Relaxed crystal structures

La2Pd3Al5 (Ibam), relaxed in r2SCAN:
{"group": "Ibam", "cell": {"a": 10.613, "b": 12.781, "c": 5.852}, "sites": [["La", "8j", 0.224, 0.3617, 0], ["Pd", "4a", 0, 0, 0.25], ["Pd", "8j", 0.1038, 0.6385, 0], ["Al", "4b", 0.5, 0, 0.25], ["Al", "8g", 0, 0.2167, 0.25], ["Al", "8j", 0.1571, 0.0964, 0]]}

La2Au3Al5 (Ibam), relaxed in r2SCAN:
{"group": "Ibam", "cell": {"a": 10.763, "b": 12.317, "c": 6.26}, "sites": [["La", "8j", 0.2416, 0.371, 0], ["Au", "4a", 0, 0, 0.25], ["Au", "8j", 0.1246, 0.6282, 0], ["Al", "4b", 0.5, 0, 0.25], ["Al", "8g", 0, 0.2442, 0.25], ["Al", "8j", 0.1404, 0.1142, 0]]}

La2Au3Al5 (Ibam), relaxed in PBEsol:
{"group": "Ibam", "cell": {"a": 10.681, "b": 12.232, "c": 6.212}, "sites": [["La", "8j", 0.239, 0.3703, 0], ["Au", "4a", 0, 0, 0.25], ["Au", "8j", 0.1222, 0.6301, 0], ["Al", "4b", 0.5, 0, 0.25], ["Al", "8g", 0, 0.2397, 0.25], ["Al", "8j", 0.1441, 0.1122, 0]]}

La2AgAu2Al5 (Ibam), relaxed in r2SCAN:
{"group": "Ibam", "cell": {"a": 10.816, "b": 12.403, "c": 6.234}, "sites": [["La", "8j", 0.2409, 0.3712, 0], ["Ag", "4a", 0, 0, 0.25], ["Au", "8j", 0.1231, 0.6282, 0], ["Al", "4b", 0.5, 0, 0.25], ["Al", "8g", 0, 0.2433, 0.25], ["Al", "8j", 0.143, 0.1168, 0]]}

La2Pd2AgAl5 (Ibam), relaxed in r2SCAN:
{"group": "Ibam", "cell": {"a": 10.65, "b": 12.712, "c": 6.021}, "sites": [["La", "8j", 0.2314, 0.367, 0], ["Ag", "4a", 0, 0, 0.25], ["Pd", "8j", 0.1079, 0.6332, 0], ["Al", "4b", 0.5, 0, 0.25], ["Al", "8g", 0, 0.2301, 0.25], ["Al", "8j", 0.157, 0.1116, 0]]}

La2CuAu2Al5 (Ibam), relaxed in r2SCAN:
{"group": "Ibam", "cell": {"a": 10.719, "b": 12.289, "c": 6.169}, "sites": [["La", "8j", 0.2464, 0.3711, 0], ["Cu", "4a", 0, 0, 0.25], ["Au", "8j", 0.1281, 0.6273, 0], ["Al", "4b", 0.5, 0, 0.25], ["Al", "8g", 0, 0.2444, 0.25], ["Al", "8j", 0.133, 0.1092, 0]]}

La2Pd2CuAl5 (Ibam), relaxed in r2SCAN:
{"group": "Ibam", "cell": {"a": 10.58, "b": 12.539, "c": 5.948}, "sites": [["La", "8j", 0.2319, 0.3646, 0], ["Cu", "4a", 0, 0, 0.25], ["Pd", "8j", 0.1105, 0.6343, 0], ["Al", "4b", 0.5, 0, 0.25], ["Al", "8g", 0, 0.2253, 0.25], ["Al", "8j", 0.1498, 0.1009, 0]]}
